Relaxed structures from a DFT study of gaseous TaCl4(OSiMe3); name: tetrachloro(trimethylsiloxo)tantalum

They can include metastable forms and fragments. An ion may have rearranged or come apart. Learned potentials proposed many of the starting structures.

The neutral form of TaCl4(OSiMe3) (3 C, 4 Cl, 9 H, 1 O, 1 Si and 1 Ta atoms, singlet), relaxed in ωB97X-D3(BJ):
19
pbc="F F F"
Ta -2.09 0.314 1.631
Cl -2.401 -1.871 0.835
Cl -2.072 2.413 2.632
Cl -1.601 -0.609 3.682
Cl -4.079 0.869 0.617
C 1.748 1.478 -0.669
Si 0.598 0.041 -0.441
C 1.394 -1.383 0.442
C -0.252 -0.457 -2.012
O -0.633 0.602 0.597
H 2.174 1.801 0.293
H 2.581 1.201 -1.335
H 1.225 2.336 -1.119
H 2.217 -1.799 -0.161
H 0.664 -2.186 0.627
H 1.81 -1.063 1.411
H 0.481 -0.834 -2.743
H -0.776 0.399 -2.465
H -0.988 -1.253 -1.823

The cation of TaCl4(OSiMe3) (3 C, 4 Cl, 9 H, 1 O, 1 Si and 1 Ta atoms, charge +1, doublet), relaxed in ωB97X-D3(BJ):
19
pbc="F F F"
Ta 1.156 0.934 2.357
Cl 0.811 3.092 2.788
Cl 0.221 0.019 4.172
Cl 3.391 0.912 2.24
Cl 1.349 -1.606 1.5
C 1.197 -0.731 -1.548
Si 0.157 -0.665 -0.043
C -1.477 -1.485 0.053
C -1.422 1.44 -1.695
O 0.225 0.814 0.766
H 1.433 -1.785 -1.771
H 0.679 -0.301 -2.417
H 2.144 -0.193 -1.395
H -1.34 -2.568 -0.105
H -2.165 -1.106 -0.714
H -1.931 -1.339 1.045
H -0.548 2.085 -1.814
H -1.763 0.844 -2.546
H -2.117 1.64 -0.875

The anion of TaCl4(OSiMe3) (3 C, 4 Cl, 9 H, 1 O, 1 Si and 1 Ta atoms, charge -1, doublet), relaxed in ωB97X-D3(BJ):
19
pbc="F F F"
Ta -0.627 1.027 2.374
Cl -1.512 2.598 0.731
Cl 0.233 -0.404 4.122
Cl -2.682 1.158 3.529
Cl 1.121 2.553 2.795
C 1.386 0.875 -0.93
Si 0.11 -0.424 -0.531
C 0.851 -2.134 -0.708
C -1.389 -0.264 -1.63
O -0.355 -0.265 1.048
H 2.249 0.791 -0.249
H 1.75 0.771 -1.966
H 0.954 1.88 -0.803
H 1.185 -2.316 -1.743
H 0.112 -2.906 -0.443
H 1.718 -2.251 -0.038
H -1.114 -0.378 -2.692
H -1.853 0.724 -1.485
H -2.136 -1.035 -1.381

The neutral form of TaCl3(OSiMe3) (3 C, 3 Cl, 9 H, 1 O, 1 Si and 1 Ta atoms, doublet), relaxed in ωB97X-D3(BJ):
18
pbc="F F F"
Ta 1.029 2.302 -1.089
Cl -0.815 2.478 -2.461
Cl 2.608 1.748 -2.674
Cl 2.039 4.02 0.046
C 0.341 -1.269 -1.117
Si -0.215 -0.364 0.414
C -2.067 -0.286 0.528
C 0.567 -1.052 1.952
O 0.325 1.224 0.246
H 0.028 -2.325 -1.082
H 1.438 -1.248 -1.223
H -0.099 -0.823 -2.025
H -2.497 -1.298 0.606
H -2.384 0.289 1.412
H -2.49 0.198 -0.366
H 1.666 -1.046 1.875
H 0.243 -2.091 2.122
H 0.283 -0.458 2.836

The cation of TaCl3(OSiMe3) (3 C, 3 Cl, 9 H, 1 O, 1 Si and 1 Ta atoms, charge +1, singlet), relaxed in ωB97X-D3(BJ):
18
pbc="F F F"
Ta -0.541 2.395 -1.508
Cl 1.191 3.773 -1.257
Cl -2.393 3.301 -0.662
Cl -0.828 1.878 -3.656
C 0.434 -1.848 -0.945
Si 0.128 -0.559 0.34
C -1.425 -0.784 1.313
C 1.607 -0.092 1.341
O -0.198 0.903 -0.614
H 0.643 -2.812 -0.453
H 1.305 -1.6 -1.572
H -0.443 -1.991 -1.595
H -1.329 -1.675 1.955
H -1.624 0.077 1.969
H -2.297 -0.941 0.659
H 2.468 0.16 0.702
H 1.904 -0.944 1.975
H 1.397 0.759 2.007

The anion of TaCl3(OSiMe3) (3 C, 3 Cl, 9 H, 1 O, 1 Si and 1 Ta atoms, charge -1, singlet), relaxed in ωB97X-D3(BJ):
18
pbc="F F F"
Ta 1.065 2.444 -1.174
Cl -0.532 1.568 -2.723
Cl 1.554 4.165 -2.749
Cl 2.596 3.366 0.372
C 0.28 -1.676 -0.981
Si -0.11 -0.402 0.33
C -1.954 -0.101 0.408
C 0.489 -1.024 1.996
O 0.664 0.999 0
H -0.218 -2.637 -0.768
H 1.367 -1.852 -1.036
H -0.054 -1.312 -1.965
H -2.506 -1.029 0.636
H -2.191 0.645 1.184
H -2.306 0.293 -0.559
H 1.578 -1.195 1.973
H -0.005 -1.971 2.272
H 0.281 -0.282 2.783
